Relaxed structures: R-3m KLaTe2(11-20) on C2/c Bi2Se3O10(110)

1 cell of KLaTe2(11-20) on 1 of Bi2Se3O10(110), with [1-100] along [001]; the film is strained by +2.3% and −2.6% in the plane and +0.8% along its normal. The learned potential PET-MAD placed the film on the substrate, for up to three pairs of terminations. DFT then relaxed up to 6 Å on each side of the interface, with the rest of the substrate held and the rest of the film rigid, and the same atoms of each slab alone.

The interface (12 Bi, 8 K, 8 La, 60 O, 18 Se and 16 Te atoms), relaxed in r2SCAN+rVV10:
122
Lattice="8.0286 0 0 -3.0391 8.1587 0 0 0 51.2" pbc="T T F"
O 6.146 3.969 6.785
Se -0.945 5.338 7.207
O 0.618 4.829 7.404
O 3.277 4.721 8.063
Se 2.954 6.401 8.217
O 4.541 0.771 8.557
O 4.465 6.995 8.65
O -1.125 8.04 8.558
Bi 5.014 3.434 8.661
O -1.405 5.194 8.945
Se 3.075 0.798 9.283
O 7.117 2.332 9.342
O 2.668 2.402 9.29
O 2.061 6.279 9.703
Bi 1.12 4.25 9.858
Bi -2.169 6.79 10.374
O 4.739 4.762 10.663
O 3.025 0.241 10.844
Se 7.001 1.764 10.897
O 7.158 0.129 11.023
O -0.056 5.457 11.445
O 5.479 2.006 11.48
O 0.162 2.527 11.719
O 2.411 4.169 11.767
Se 4.007 4.433 12.205
Bi 1.799 7.69 12.285
O 3.907 6.107 12.724
Se -0.033 4.947 13.122
O -1.816 8.015 13.131
O 3.642 1.033 13.446
O -1.692 5.171 13.438
Se 1.983 1.257 13.762
O 0.728 6.347 13.753
O 6.072 0.097 14.16
Bi 5.097 6.66 14.577
Se 5.998 1.76 14.748
O -0.372 1.884 15.115
O 4.352 4.234 15.09
O 1.613 3.772 15.325
O 2.058 0.757 15.454
Se 2.982 4.407 16
O -1.118 5.97 16.043
O 2.897 6.05 16.199
O 5.237 1.45 16.252
Bi 1.083 7.642 16.5
Bi 0.867 1.933 16.99
O 4.742 8.125 17.238
O -0.946 3.525 17.291
O 3.068 3.605 17.447
Se -1.032 5.168 17.49
O 2.932 0.659 18.036
O 0.337 5.803 18.165
O 5.627 5.341 18.4
O 2.323 7.691 18.375
Se 3.981 7.815 18.742
Bi 4.882 2.915 18.913
O 6.946 1.319 19.33
Se 3.006 0.159 19.729
O 1.223 3.228 19.737
O 1.347 0.384 20.044
O 3.642 4.404 20.052
O 3.767 1.56 20.36
Se 1.983 4.628 20.368
O 6.072 3.468 20.766
Bi 0.148 1.877 21.198
Se 6.043 5.135 21.34
O -0.361 5.381 21.687
O 1.978 4.058 22.025
O 1.875 7.023 22.064
O 4.525 7.588 22.23
O 5.861 1.352 22.535
O 2 1.08 22.64
Se 3.037 7.917 22.84
O 5.385 4.779 22.884
Bi 4.021 3.015 23.146
Bi 1.001 5.388 23.602
O -0.226 3.422 23.906
Se 1.883 0.515 24.192
O -0.836 7.051 24.31
O 3.136 4.6 24.369
O 2.846 7.521 24.452
O 0.401 0.705 24.841
O 3.084 1.354 24.96
O 5.402 2.622 24.968
Se -1.053 3.1 25.343
Bi 4.832 6.115 25.286
O -1.451 4.709 25.921
O 1.229 4.978 26.258
Se 2.563 3.878 26.388
K 4.828 0.656 26.89
O 3.785 4.945 26.987
Te -2.678 7.398 27.969
La -0.348 5.14 28.058
Te 2.027 2.983 28.762
La 3.749 5.313 29.996
Te 6.25 3.311 30.212
Te 1.002 6.994 30.228
K 0.95 0.926 30.734
K 5.16 0.978 32.631
Te 2.345 3.273 32.633
La -0.375 5.055 32.632
Te 4.931 6.838 32.63
K 1.146 0.978 34.994
Te 6.36 3.273 34.997
La 3.639 5.055 34.996
Te 0.917 6.838 34.994
K 5.16 0.978 37.358
Te 2.345 3.273 37.36
La -0.375 5.055 37.36
Te 4.931 6.838 37.358
K 1.146 0.978 39.722
Te 6.36 3.273 39.724
La 3.639 5.055 39.724
Te 0.917 6.838 39.721
K 5.162 0.978 42.107
Te 2.297 3.198 42.064
Te 4.98 6.91 42.061
La -0.374 5.056 42.247
La 3.639 5.051 44.113
K 1.147 0.971 44.491
Te 6.176 3.326 44.49
Te 1.112 6.79 44.479

The strained slab of R-3m KLaTe2(11-20) alone (8 K, 8 La and 16 Te atoms), relaxed in r2SCAN+rVV10:
32
Lattice="8.0286 0 0 -3.0391 8.1587 0 0 0 30.24" pbc="T T F"
K 5.151 0.918 6.785
Te 2.182 3.289 6.816
Te 5.097 6.7 6.817
La -0.376 4.993 7.164
La 3.638 4.995 9.085
K 1.145 0.915 9.165
Te 6.324 3.131 9.231
Te 0.952 6.857 9.231
K 5.158 0.918 11.578
Te 2.343 3.213 11.58
La -0.377 4.995 11.58
Te 4.929 6.778 11.577
K 1.144 0.918 13.942
Te 6.358 3.213 13.944
La 3.637 4.995 13.943
Te 0.915 6.778 13.941
K 5.158 0.918 16.305
Te 2.343 3.213 16.308
La -0.377 4.995 16.307
Te 4.929 6.778 16.305
K 1.144 0.918 18.669
Te 6.358 3.213 18.671
La 3.637 4.995 18.671
Te 0.915 6.778 18.669
Te 2.295 3.138 21.011
Te 4.978 6.85 21.008
K 5.16 0.918 21.054
La -0.376 4.996 21.194
La 3.637 4.991 23.06
K 1.145 0.911 23.438
Te 6.174 3.266 23.437
Te 1.11 6.731 23.426
